Relaxed structures from a DFT study of interstitial B at the coherent twin boundary on (112) in Nb (Im-3m)

They can include metastable forms and reference structures, such as a clean host or a free molecule. Learned potentials proposed many of the starting structures, and made any amorphous part.

A guest at one site (BNb156), relaxed in r2SCAN with the slip held:
157
Lattice="0 -9.3442 0 8.5832 4.6721 0 0 0 35.1298" pbc="T T T"
Nb 0.491 -6.983 0.631
Nb 3.352 -6.985 0.617
Nb 0.489 -2.304 0.627
Nb 3.353 -2.303 0.618
Nb 6.213 -2.301 0.616
Nb 6.21 2.369 0.615
Nb 5.272 -4.67 1.949
Nb 2.409 -4.679 1.964
Nb 8.115 -4.676 1.969
Nb 2.388 -0.013 1.965
Nb 5.245 -0.006 1.967
Nb 8.112 0 1.979
Nb 1.443 -7.062 3.321
Nb 1.428 -2.372 3.319
Nb 4.299 -2.373 3.306
Nb 7.166 -2.37 3.321
Nb 4.302 2.291 3.298
Nb 7.159 2.306 3.314
Nb 0.444 -4.743 4.614
Nb 3.338 -4.745 4.605
Nb 6.234 -4.726 4.653
Nb 0.483 -0.063 4.693
Nb 3.315 -0.087 4.678
Nb 6.179 -0.073 4.682
Nb 2.377 -7.136 5.987
Nb 2.335 -2.458 6.013
Nb 5.239 -2.424 6.006
Nb 8.105 -2.423 6.039
Nb 5.245 2.198 5.985
Nb 8.073 2.238 6.022
Nb 1.362 -4.782 7.244
Nb 4.395 -4.83 7.171
Nb 4.282 -0.227 7.344
Nb 7.198 -4.786 7.356
Nb 7.099 -0.157 7.38
Nb 1.419 -0.144 7.39
Nb 3.507 -7.282 8.738
Nb 6.301 2.173 8.748
Nb 0.635 -7.089 8.779
B 2.844 -5.204 8.782
Nb 3.322 -2.683 8.754
Nb 0.494 -2.526 8.774
Nb 6.265 -2.535 8.756
Nb 4.777 -4.871 10.109
Nb 7.716 -4.803 10.105
Nb 1.965 -0.194 10.134
Nb 4.789 -0.232 10.124
Nb 7.519 -0.16 10.198
Nb 1.689 -4.811 10.512
Nb 5.621 -2.509 11.517
Nb 8.486 -2.493 11.539
Nb 5.632 2.222 11.513
Nb 2.792 -7.173 11.559
Nb 2.767 -2.477 11.564
Nb 8.471 2.241 11.555
Nb 6.624 -4.765 12.835
Nb 3.77 -4.782 12.872
Nb 0.894 -0.097 12.875
Nb 3.742 -0.109 12.857
Nb 6.565 -0.094 12.851
Nb 0.828 -4.775 12.978
Nb 1.895 -7.108 14.234
Nb 1.883 -2.394 14.232
Nb 4.745 -2.419 14.204
Nb 7.595 -2.431 14.198
Nb 4.742 2.278 14.205
Nb 7.587 2.301 14.205
Nb 5.717 -0.039 15.527
Nb 2.867 -4.715 15.574
Nb 5.717 -4.708 15.557
Nb 2.863 -0.045 15.565
Nb 8.577 -0.038 15.557
Nb 8.577 4.631 15.573
Nb 0.985 -7.026 16.905
Nb 3.844 -7.021 16.913
Nb 0.986 -2.341 16.91
Nb 3.849 -2.34 16.912
Nb 6.703 -2.343 16.892
Nb 6.7 2.332 16.895
Nb 4.818 0.028 18.236
Nb 7.673 0.027 18.238
Nb 1.955 -4.649 18.251
Nb 4.811 -4.644 18.254
Nb 7.669 -4.645 18.252
Nb 1.953 0.024 18.254
Nb 0.055 -6.955 19.581
Nb 2.917 -6.956 19.592
Nb 0.057 -2.282 19.582
Nb 2.921 -2.279 19.592
Nb 5.78 -2.276 19.579
Nb 5.779 2.39 19.58
Nb 1.026 -4.598 20.928
Nb 3.889 -4.597 20.937
Nb 6.749 -4.596 20.934
Nb 1.027 0.074 20.937
Nb 3.892 0.075 20.936
Nb 6.751 0.076 20.926
Nb 1.991 -6.922 22.283
Nb 1.993 -2.248 22.285
Nb 4.855 -2.247 22.285
Nb 7.714 -2.248 22.281
Nb 4.855 2.422 22.283
Nb 7.715 2.421 22.28
Nb 0.111 -9.25 23.62
Nb 0.113 -4.578 23.621
Nb 2.974 -4.578 23.621
Nb 5.834 -4.577 23.622
Nb 2.974 0.095 23.623
Nb 5.835 0.095 23.621
Nb 1.059 -6.909 24.943
Nb 3.92 -6.91 24.943
Nb 1.059 -2.238 24.944
Nb 3.92 -2.237 24.945
Nb 6.781 -2.236 24.943
Nb 6.781 2.433 24.943
Nb 1.9 -4.571 26.316
Nb 4.762 -4.571 26.319
Nb 7.622 -4.571 26.316
Nb 1.898 0.101 26.316
Nb 4.76 0.103 26.319
Nb 7.623 0.102 26.316
Nb 0.443 -6.905 27.676
Nb 3.305 -6.905 27.676
Nb 0.445 -2.234 27.676
Nb 3.306 -2.233 27.674
Nb 6.166 -2.232 27.675
Nb 6.166 2.439 27.677
Nb 2.449 -4.569 29.058
Nb 5.311 -4.568 29.057
Nb 8.172 -4.568 29.056
Nb 2.45 0.105 29.056
Nb 5.31 0.104 29.058
Nb 8.169 0.104 29.057
Nb 1.498 -6.906 30.377
Nb 4.359 -6.905 30.375
Nb 1.499 -2.233 30.375
Nb 4.359 -2.233 30.372
Nb 7.221 -2.232 30.373
Nb 7.223 2.438 30.374
Nb 0.516 -4.576 31.716
Nb 3.376 -4.575 31.714
Nb 6.238 -4.574 31.709
Nb 0.514 0.097 31.713
Nb 3.376 0.097 31.713
Nb 6.24 0.098 31.714
Nb 2.407 -6.925 33.064
Nb 2.408 -2.251 33.062
Nb 5.27 -2.246 33.057
Nb 8.131 -2.25 33.065
Nb 5.27 2.42 33.057
Nb 8.133 2.418 33.064
Nb 1.449 -4.611 34.418
Nb 4.309 -4.608 34.409
Nb 7.167 -4.606 34.403
Nb 1.442 0.06 34.41
Nb 4.309 0.063 34.411
Nb 7.174 0.063 34.42

A guest at one site (BNb156), relaxed in r2SCAN with the slip held:
157
Lattice="0 -9.3442 0 8.5832 4.6721 0 0 0 35.1298" pbc="T T T"
Nb 0.469 -7.018 0.611
Nb 3.323 -7.021 0.627
Nb 0.473 -2.34 0.63
Nb 3.341 -2.349 0.622
Nb 6.198 -2.346 0.608
Nb 6.182 2.329 0.628
Nb 2.408 -4.668 1.967
Nb 5.264 -4.669 1.97
Nb 8.124 -4.658 1.963
Nb 2.396 0.001 1.961
Nb 5.258 -0.006 1.969
Nb 8.128 0.01 1.968
Nb 1.482 -6.992 3.32
Nb 4.305 -6.991 3.338
Nb 1.45 -2.296 3.309
Nb 4.339 -2.327 3.303
Nb 7.215 -2.322 3.309
Nb 7.151 2.367 3.301
Nb 0.517 -4.621 4.614
Nb 3.397 -4.617 4.662
Nb 6.269 -4.629 4.684
Nb 3.4 0.01 4.657
Nb 6.263 0.028 4.662
Nb 0.542 0.069 4.673
Nb 5.345 -2.285 5.977
Nb 8.23 -2.288 6.029
Nb 2.429 -2.248 5.981
Nb 8.107 2.408 5.995
Nb 2.525 -6.938 6.129
Nb 5.319 2.357 6.05
Nb 1.376 -4.458 7.24
Nb 4.414 -4.58 7.317
Nb 4.442 -0.122 7.323
Nb 7.288 -4.628 7.367
Nb 1.545 0.013 7.365
Nb 7.219 -0.037 7.353
B 2.848 -5.815 8.199
Nb 0.855 -7.021 8.73
Nb 6.445 -2.407 8.742
Nb 3.539 -2.365 8.754
Nb 0.699 -2.315 8.779
Nb 6.589 2.28 8.793
Nb 3.908 1.921 9.005
Nb 4.966 -4.8 10.087
Nb 2.139 -4.74 10.114
Nb 7.816 -4.688 10.143
Nb 7.91 -0.07 10.133
Nb 5.079 -0.187 10.22
Nb 2.09 -0.081 10.172
Nb 0.096 -7.052 11.486
Nb 0.099 -2.365 11.541
Nb 2.933 -2.386 11.527
Nb 5.805 -2.423 11.523
Nb 2.979 -7.095 11.565
Nb 5.861 2.267 11.554
Nb 3.875 -4.716 12.832
Nb 6.723 -4.683 12.84
Nb 1.003 -0.017 12.846
Nb 1.026 -4.71 12.852
Nb 3.894 -0.054 12.881
Nb 6.774 -0.033 12.874
Nb 1.981 -7.034 14.197
Nb 1.968 -2.356 14.197
Nb 4.829 -2.349 14.197
Nb 7.694 -2.338 14.185
Nb 4.845 2.318 14.215
Nb 7.698 2.336 14.203
Nb 2.902 -4.676 15.545
Nb 5.759 -4.656 15.546
Nb 0.038 0.014 15.537
Nb 2.909 -0.007 15.546
Nb 0.048 -4.668 15.551
Nb 5.774 0.004 15.565
Nb 0.976 -6.994 16.892
Nb 3.842 -6.992 16.896
Nb 0.981 -2.32 16.893
Nb 3.84 -2.323 16.901
Nb 6.699 -2.315 16.902
Nb 6.704 2.365 16.899
Nb 1.912 -4.649 18.24
Nb 4.771 -4.642 18.243
Nb 7.633 -4.639 18.241
Nb 1.911 0.026 18.235
Nb 4.774 0.029 18.248
Nb 7.636 0.029 18.247
Nb 2.844 -6.977 19.579
Nb 2.843 -2.306 19.582
Nb 5.706 -2.302 19.586
Nb 8.568 -2.306 19.583
Nb 5.707 2.372 19.583
Nb 8.567 2.369 19.58
Nb 0.928 -4.643 20.932
Nb 3.788 -4.641 20.934
Nb 6.65 -4.639 20.935
Nb 0.927 0.03 20.929
Nb 3.787 0.032 20.93
Nb 6.65 0.033 20.936
Nb 1.876 -6.981 22.281
Nb 1.875 -2.309 22.281
Nb 4.736 -2.307 22.283
Nb 7.598 -2.307 22.285
Nb 4.736 2.366 22.282
Nb 7.597 2.365 22.283
Nb 2.844 -4.647 23.621
Nb 5.705 -4.646 23.623
Nb 8.567 -4.648 23.621
Nb 2.844 0.024 23.619
Nb 5.705 0.025 23.62
Nb 8.566 0.024 23.622
Nb 0.925 -6.99 24.942
Nb 3.784 -6.988 24.94
Nb 0.922 -2.317 24.942
Nb 3.784 -2.317 24.941
Nb 6.647 -2.316 24.942
Nb 6.645 2.356 24.942
Nb 1.762 -4.661 26.316
Nb 4.624 -4.66 26.317
Nb 7.486 -4.661 26.318
Nb 1.763 0.011 26.316
Nb 4.622 0.011 26.317
Nb 7.483 0.011 26.318
Nb 0.328 -7.004 27.676
Nb 3.188 -7.004 27.673
Nb 0.326 -2.332 27.675
Nb 3.188 -2.332 27.673
Nb 6.049 -2.332 27.675
Nb 6.048 2.34 27.675
Nb 2.345 -4.678 29.051
Nb 5.206 -4.677 29.053
Nb 8.067 -4.677 29.051
Nb 2.346 -0.004 29.051
Nb 5.206 -0.004 29.053
Nb 8.066 -0.004 29.052
Nb 1.402 -7.02 30.37
Nb 4.263 -7.019 30.372
Nb 1.402 -2.347 30.371
Nb 4.262 -2.346 30.371
Nb 7.123 -2.347 30.37
Nb 7.125 2.325 30.374
Nb 0.432 -4.685 31.709
Nb 3.293 -4.69 31.709
Nb 6.154 -4.689 31.711
Nb 0.432 -0.016 31.708
Nb 3.293 -0.014 31.711
Nb 6.154 -0.011 31.712
Nb 2.343 -7.025 33.057
Nb 2.347 -2.354 33.061
Nb 5.207 -2.351 33.053
Nb 8.065 -2.351 33.054
Nb 5.206 2.32 33.066
Nb 8.069 2.32 33.064
Nb 1.401 -4.687 34.406
Nb 4.259 -4.692 34.411
Nb 7.121 -4.688 34.406
Nb 1.4 -0.015 34.405
Nb 4.262 -0.016 34.413
Nb 7.125 -0.008 34.414

A guest at one site (BNb156), relaxed in r2SCAN with the slip held:
157
Lattice="0 -9.3442 0 8.5832 4.6721 0 0 0 35.1298" pbc="T T T"
Nb 0.534 -7.041 0.626
Nb 3.391 -7.044 0.644
Nb 0.552 -2.357 0.631
Nb 3.413 -2.374 0.628
Nb 6.26 -2.376 0.638
Nb 6.255 2.311 0.654
Nb 2.412 -4.674 1.978
Nb 5.26 -4.675 1.997
Nb 8.128 -4.657 1.966
Nb 2.408 0.001 1.968
Nb 5.26 -0.005 1.987
Nb 8.124 0.009 1.963
Nb 1.388 -6.976 3.315
Nb 4.217 -6.962 3.35
Nb 1.398 -2.26 3.289
Nb 4.272 -2.318 3.325
Nb 7.119 -2.315 3.338
Nb 7.08 2.408 3.31
Nb 0.333 -4.566 4.538
Nb 3.214 -4.583 4.7
Nb 6.091 -4.6 4.724
Nb 0.407 0.125 4.678
Nb 3.285 0.073 4.665
Nb 6.097 0.087 4.66
Nb 5.117 -2.255 6.014
Nb 7.963 -2.224 6.039
Nb 2.272 -2.123 5.951
Nb 7.886 2.545 5.965
Nb 2.233 -6.873 6.121
Nb 5.059 2.451 6.064
Nb 0.93 -4.189 7.123
Nb 3.984 -4.603 7.413
Nb 6.981 -4.549 7.393
Nb 4.158 0.048 7.366
Nb 1.287 0.128 7.373
Nb 6.861 0.084 7.354
B 1.981 -5.688 8.11
Nb 3.246 -2.265 8.741
Nb 6.048 -2.309 8.73
Nb 0.343 -6.982 8.757
Nb 0.42 -2.159 8.797
Nb 6.23 2.42 8.783
Nb 3.447 -7.119 8.946
Nb 4.748 -4.651 10.129
Nb 1.869 -4.618 10.086
Nb 7.626 0.06 10.138
Nb 7.605 -4.612 10.164
Nb 1.915 0.046 10.18
Nb 4.832 -0.01 10.181
Nb 2.78 -2.291 11.538
Nb 5.637 -2.302 11.542
Nb 8.498 -2.283 11.537
Nb 5.657 2.372 11.546
Nb 2.785 -6.962 11.576
Nb 8.513 2.388 11.557
Nb 3.738 -4.63 12.843
Nb 0.877 -4.618 12.853
Nb 6.588 -4.622 12.856
Nb 0.879 0.046 12.862
Nb 3.758 0.03 12.879
Nb 6.615 0.049 12.871
Nb 1.881 -6.973 14.197
Nb 1.869 -2.299 14.205
Nb 4.727 -2.297 14.204
Nb 7.592 -2.291 14.193
Nb 4.744 2.374 14.211
Nb 7.596 2.382 14.206
Nb 2.85 -4.644 15.545
Nb 8.576 -4.633 15.547
Nb 8.576 0.031 15.548
Nb 5.714 -4.633 15.551
Nb 2.856 0.027 15.555
Nb 5.718 0.03 15.562
Nb 0.966 -6.987 16.899
Nb 3.827 -6.988 16.901
Nb 0.965 -2.319 16.904
Nb 3.825 -2.32 16.901
Nb 6.69 -2.314 16.901
Nb 6.688 2.36 16.906
Nb 1.932 -4.668 18.242
Nb 4.792 -4.665 18.243
Nb 7.654 -4.663 18.244
Nb 1.932 0.005 18.243
Nb 4.794 0.005 18.249
Nb 7.655 0.006 18.245
Nb 0.039 -7.019 19.585
Nb 2.899 -7.018 19.582
Nb 0.037 -2.346 19.585
Nb 2.9 -2.347 19.585
Nb 5.762 -2.346 19.586
Nb 5.76 2.328 19.585
Nb 1.011 -4.697 20.937
Nb 3.871 -4.696 20.937
Nb 6.732 -4.696 20.936
Nb 1.011 -0.025 20.933
Nb 3.872 -0.025 20.936
Nb 6.734 -0.024 20.938
Nb 1.987 -7.043 22.285
Nb 1.987 -2.372 22.284
Nb 4.849 -2.371 22.285
Nb 7.71 -2.371 22.287
Nb 4.848 2.302 22.284
Nb 7.709 2.302 22.286
Nb 0.114 -4.715 23.627
Nb 2.974 -4.715 23.627
Nb 5.836 -4.715 23.627
Nb 0.115 -0.043 23.626
Nb 2.975 -0.044 23.625
Nb 5.836 -0.043 23.626
Nb 1.07 -7.061 24.943
Nb 3.929 -7.06 24.942
Nb 1.067 -2.387 24.943
Nb 3.929 -2.388 24.943
Nb 6.792 -2.388 24.944
Nb 6.79 2.285 24.944
Nb 1.934 -4.734 26.327
Nb 4.796 -4.734 26.327
Nb 7.659 -4.734 26.329
Nb 1.936 -0.063 26.327
Nb 4.795 -0.063 26.327
Nb 7.655 -0.061 26.328
Nb 0.545 -7.078 27.69
Nb 3.405 -7.08 27.688
Nb 0.544 -2.407 27.691
Nb 3.406 -2.408 27.689
Nb 6.266 -2.407 27.691
Nb 6.265 2.265 27.693
Nb 2.562 -4.754 29.062
Nb 5.423 -4.753 29.062
Nb 8.284 -4.753 29.064
Nb 2.564 -0.081 29.063
Nb 5.424 -0.081 29.065
Nb 8.283 -0.079 29.064
Nb 1.612 -7.093 30.384
Nb 1.613 -2.421 30.386
Nb 4.474 -2.421 30.388
Nb 7.334 -2.42 30.388
Nb 4.475 2.25 30.388
Nb 7.335 2.25 30.392
Nb 0.627 -4.755 31.728
Nb 3.49 -4.759 31.726
Nb 6.346 -4.757 31.729
Nb 0.625 -0.083 31.725
Nb 3.49 -0.082 31.729
Nb 6.349 -0.081 31.731
Nb 2.512 -7.083 33.071
Nb 2.517 -2.412 33.071
Nb 5.374 -2.409 33.079
Nb 8.231 -2.408 33.079
Nb 5.375 2.259 33.091
Nb 8.237 2.262 33.082
Nb 1.53 -4.731 34.423
Nb 4.384 -4.736 34.431
Nb 7.239 -4.728 34.423
Nb 1.526 -0.055 34.416
Nb 4.388 -0.058 34.433
Nb 7.246 -0.052 34.431

A guest at one site (BNb156), relaxed in r2SCAN with the slip held:
157
Lattice="0 -9.3442 0 8.5832 4.6721 0 0 0 35.1298" pbc="T T T"
Nb 0.488 -7.007 0.611
Nb 0.497 -2.288 0.589
Nb 3.367 -2.349 0.619
Nb 6.213 -2.34 0.637
Nb 6.177 2.384 0.61
Nb 3.32 -6.998 0.651
Nb 8.029 0.076 1.837
Nb 2.336 -4.62 1.982
Nb 5.219 -4.629 2.007
Nb 8.115 -4.576 1.971
Nb 2.399 0.022 1.963
Nb 5.212 0.049 1.956
Nb 4.271 -2.312 3.328
Nb 7.113 -2.262 3.337
Nb 1.418 -2.166 3.252
Nb 7.032 2.52 3.26
Nb 1.37 -6.916 3.412
Nb 4.201 -6.936 3.358
Nb 0.056 -4.201 4.437
Nb 3.146 -4.673 4.736
Nb 6.132 -4.593 4.715
Nb 3.331 -0.025 4.701
Nb 0.441 0.074 4.705
Nb 6.014 0.059 4.678
B 1.074 -5.734 5.381
Nb 5.129 -2.381 6.052
Nb 2.296 -2.33 6.053
Nb 8.012 -2.346 6.068
Nb 5.2 2.372 6.069
Nb 7.964 2.493 6.089
Nb 2.486 -7.192 6.215
Nb 1.341 -4.676 7.365
Nb 4.199 -4.694 7.402
Nb 7.082 -4.682 7.424
Nb 1.399 -0.063 7.439
Nb 4.297 -0.065 7.43
Nb 7.107 0.006 7.38
Nb 0.544 -7.02 8.796
Nb 3.401 -2.376 8.804
Nb 6.271 -2.369 8.763
Nb 0.545 -2.313 8.815
Nb 6.275 2.322 8.802
Nb 3.427 -7.029 8.864
Nb 1.956 -4.665 10.173
Nb 4.833 -4.674 10.159
Nb 7.715 -4.669 10.17
Nb 2.01 -0.008 10.181
Nb 4.865 -0.025 10.176
Nb 7.699 -0.003 10.151
Nb 5.686 -2.339 11.535
Nb 8.553 -2.33 11.537
Nb 5.692 2.349 11.539
Nb 2.831 -6.991 11.553
Nb 2.825 -2.337 11.551
Nb 8.548 2.34 11.55
Nb 0.906 -4.661 12.86
Nb 3.778 -4.657 12.864
Nb 6.642 -4.657 12.86
Nb 0.922 0.011 12.868
Nb 3.783 0.007 12.871
Nb 6.633 0.007 12.859
Nb 1.901 -6.994 14.203
Nb 1.896 -2.326 14.211
Nb 4.758 -2.327 14.208
Nb 7.62 -2.326 14.199
Nb 4.764 2.352 14.206
Nb 7.618 2.35 14.204
Nb 0.002 -9.329 15.553
Nb 2.859 -4.658 15.556
Nb 5.723 -4.657 15.553
Nb 2.863 0.014 15.558
Nb 5.723 0.011 15.554
Nb 8.581 0.012 15.551
Nb 0.964 -6.993 16.904
Nb 3.825 -6.994 16.904
Nb 0.962 -2.323 16.905
Nb 3.825 -2.324 16.907
Nb 6.687 -2.323 16.904
Nb 6.685 2.349 16.903
Nb 1.921 -4.66 18.245
Nb 4.783 -4.662 18.245
Nb 7.644 -4.662 18.243
Nb 1.921 0.011 18.246
Nb 4.783 0.011 18.246
Nb 7.643 0.01 18.243
Nb 0.018 -7.002 19.585
Nb 2.879 -7.002 19.586
Nb 0.017 -2.331 19.584
Nb 2.88 -2.331 19.587
Nb 5.742 -2.331 19.586
Nb 5.739 2.341 19.585
Nb 0.986 -4.672 20.936
Nb 3.846 -4.673 20.937
Nb 6.707 -4.673 20.936
Nb 0.985 -0.001 20.936
Nb 3.846 -0.001 20.937
Nb 6.708 -0.001 20.936
Nb 1.957 -7.014 22.285
Nb 1.958 -2.342 22.284
Nb 4.819 -2.342 22.285
Nb 7.679 -2.343 22.284
Nb 4.818 2.33 22.285
Nb 7.679 2.33 22.284
Nb 0.081 -4.683 23.623
Nb 2.941 -4.683 23.623
Nb 5.803 -4.684 23.625
Nb 0.08 -0.013 23.623
Nb 2.942 -0.012 23.624
Nb 5.803 -0.012 23.624
Nb 1.035 -7.028 24.938
Nb 3.895 -7.028 24.94
Nb 1.034 -2.354 24.94
Nb 3.895 -2.355 24.941
Nb 6.757 -2.356 24.94
Nb 6.757 2.316 24.941
Nb 1.896 -4.702 26.322
Nb 4.759 -4.702 26.323
Nb 7.62 -4.702 26.323
Nb 1.9 -0.029 26.323
Nb 4.762 -0.029 26.324
Nb 7.62 -0.028 26.323
Nb 0.506 -7.045 27.679
Nb 3.368 -7.048 27.683
Nb 0.506 -2.374 27.683
Nb 3.367 -2.374 27.683
Nb 6.228 -2.372 27.683
Nb 6.228 2.299 27.688
Nb 2.524 -4.724 29.053
Nb 5.384 -4.719 29.056
Nb 8.245 -4.717 29.052
Nb 2.526 -0.046 29.056
Nb 5.386 -0.044 29.06
Nb 8.246 -0.047 29.057
Nb 1.573 -7.059 30.372
Nb 1.576 -2.388 30.372
Nb 4.435 -2.385 30.378
Nb 7.292 -2.383 30.377
Nb 4.435 2.285 30.388
Nb 7.297 2.287 30.383
Nb 0.588 -4.723 31.714
Nb 3.443 -4.725 31.717
Nb 6.298 -4.715 31.711
Nb 0.582 -0.044 31.706
Nb 3.447 -0.046 31.721
Nb 6.307 -0.042 31.722
Nb 2.462 -7.052 33.073
Nb 2.478 -2.38 33.053
Nb 5.326 -2.377 33.065
Nb 8.185 -2.376 33.058
Nb 5.326 2.306 33.083
Nb 8.2 2.311 33.06
Nb 1.491 -4.699 34.413
Nb 4.334 -4.69 34.433
Nb 7.2 -4.673 34.402
Nb 1.482 -0.02 34.401
Nb 4.33 -0.023 34.422
Nb 7.197 -0.01 34.406

A guest at one site (BNb156), relaxed in r2SCAN with the slip held:
157
Lattice="0 -9.3442 0 8.5832 4.6721 0 0 0 35.1298" pbc="T T T"
Nb 3.351 -2.33 0.65
Nb 0.488 -7.001 0.651
Nb 3.349 -7.001 0.651
Nb 0.49 -2.329 0.651
Nb 6.211 -2.329 0.651
Nb 6.211 2.343 0.651
Nb 2.406 -4.658 1.991
Nb 5.267 -4.659 1.993
Nb 8.128 -4.659 1.993
Nb 2.406 0.013 1.992
Nb 5.267 0.014 1.992
Nb 8.128 0.015 1.992
Nb 1.456 -6.99 3.341
Nb 4.316 -6.99 3.342
Nb 1.456 -2.319 3.341
Nb 4.317 -2.319 3.342
Nb 7.178 -2.318 3.343
Nb 7.178 2.355 3.342
Nb 0.507 -4.651 4.691
Nb 3.369 -4.652 4.691
Nb 6.23 -4.652 4.693
Nb 0.508 0.02 4.692
Nb 3.369 0.019 4.691
Nb 6.229 0.02 4.692
Nb 2.4 -6.986 6.031
Nb 2.399 -2.315 6.031
Nb 5.261 -2.316 6.034
Nb 8.122 -2.314 6.032
Nb 5.26 2.357 6.031
Nb 8.12 2.357 6.031
Nb 1.463 -4.65 7.354
Nb 4.324 -4.649 7.356
Nb 7.184 -4.648 7.358
Nb 1.463 0.022 7.354
Nb 4.323 0.019 7.354
Nb 7.184 0.019 7.355
Nb 0.635 -6.988 8.726
Nb 3.496 -6.986 8.728
Nb 0.629 -2.317 8.723
Nb 3.49 -2.316 8.729
Nb 6.355 -2.314 8.734
Nb 6.355 2.357 8.726
Nb 2.096 -4.655 10.084
Nb 7.817 -4.653 10.089
Nb 4.957 -4.647 10.09
Nb 2.094 0.019 10.082
Nb 4.96 0.021 10.083
Nb 7.822 0.015 10.087
Nb 0.078 -6.99 11.474
Nb 2.937 -6.985 11.466
Nb 0.074 -2.319 11.464
Nb 2.935 -2.31 11.474
Nb 5.802 -2.312 11.478
Nb 5.798 2.36 11.461
Nb 1.01 -4.646 12.786
Nb 3.88 -4.636 12.791
Nb 6.749 -4.65 12.791
Nb 1.025 0.025 12.781
Nb 3.884 0.041 12.782
Nb 6.74 0.031 12.793
Nb 1.973 -6.971 14.12
Nb 1.999 -2.279 14.116
Nb 4.877 -2.278 14.12
Nb 7.722 -2.296 14.15
Nb 4.832 2.376 14.128
Nb 7.701 2.362 14.118
Nb 2.945 -4.597 15.414
Nb 0.05 -4.599 15.491
Nb 5.788 -4.618 15.479
Nb 0.064 0.018 15.477
Nb 2.917 0.1 15.477
Nb 5.766 0.072 15.504
Nb 1.019 -2.202 16.804
Nb 3.922 -2.212 16.817
Nb 6.68 2.416 16.82
Nb 0.934 -6.92 16.913
Nb 3.796 -6.913 16.851
Nb 6.718 -2.292 16.87
Nb 2.108 -4.365 18.05
Nb 7.581 -4.77 18.197
Nb 4.818 -4.66 18.205
Nb 1.898 0.065 18.224
Nb 4.705 0.109 18.226
Nb 7.559 0.097 18.19
B 0.65 -5.745 18.884
Nb 2.676 -6.937 19.536
Nb 5.587 -2.354 19.597
Nb 2.898 -2.253 19.588
Nb 5.674 2.299 19.566
Nb 8.578 2.318 19.573
Nb 8.232 -2.69 19.783
Nb 0.923 -4.704 20.887
Nb 3.754 -4.72 20.927
Nb 6.652 -0.049 20.935
Nb 6.588 -4.824 20.995
Nb 0.935 -0.132 21.006
Nb 3.798 -0.011 20.953
Nb 1.854 -7.068 22.293
Nb 1.914 -2.364 22.324
Nb 4.74 -2.408 22.322
Nb 7.619 2.235 22.311
Nb 4.727 2.272 22.275
Nb 7.554 -2.427 22.407
Nb 2.85 -4.733 23.636
Nb 5.734 -0.049 23.633
Nb 5.702 -4.771 23.66
Nb 0.014 -4.719 23.662
Nb 0.007 -0.09 23.671
Nb 2.882 -0.042 23.654
Nb 0.979 -7.061 24.966
Nb 3.827 -7.068 24.952
Nb 0.977 -2.386 24.983
Nb 3.833 -2.39 24.966
Nb 6.696 -2.399 24.967
Nb 6.693 2.264 24.98
Nb 1.832 -4.718 26.342
Nb 4.696 -4.728 26.336
Nb 7.562 -4.73 26.348
Nb 4.687 -0.046 26.347
Nb 1.833 -0.044 26.355
Nb 7.553 -0.044 26.351
Nb 0.402 -7.046 27.71
Nb 3.257 -7.048 27.709
Nb 0.386 -2.38 27.71
Nb 3.257 -2.38 27.695
Nb 6.126 -2.378 27.697
Nb 6.108 2.293 27.714
Nb 2.404 -4.704 29.082
Nb 5.267 -4.698 29.079
Nb 8.128 -4.701 29.086
Nb 2.407 -0.032 29.084
Nb 5.268 -0.035 29.083
Nb 8.126 -0.033 29.088
Nb 1.461 -7.031 30.405
Nb 1.46 -2.359 30.401
Nb 4.321 -2.36 30.395
Nb 7.183 -2.358 30.4
Nb 4.322 2.314 30.405
Nb 7.181 2.314 30.407
Nb 0.485 -4.687 31.742
Nb 3.346 -4.688 31.739
Nb 6.206 -4.687 31.74
Nb 0.486 -0.016 31.741
Nb 3.347 -0.017 31.739
Nb 6.206 -0.016 31.741
Nb 2.387 -7.017 33.09
Nb 2.388 -2.345 33.087
Nb 5.248 -2.345 33.088
Nb 8.108 -2.345 33.091
Nb 5.248 2.327 33.091
Nb 8.11 2.327 33.091
Nb 1.432 -4.674 34.439
Nb 4.293 -4.674 34.439
Nb 7.154 -4.673 34.44
Nb 1.432 -0.001 34.439
Nb 4.293 -0.001 34.439
Nb 7.154 -0.001 34.441
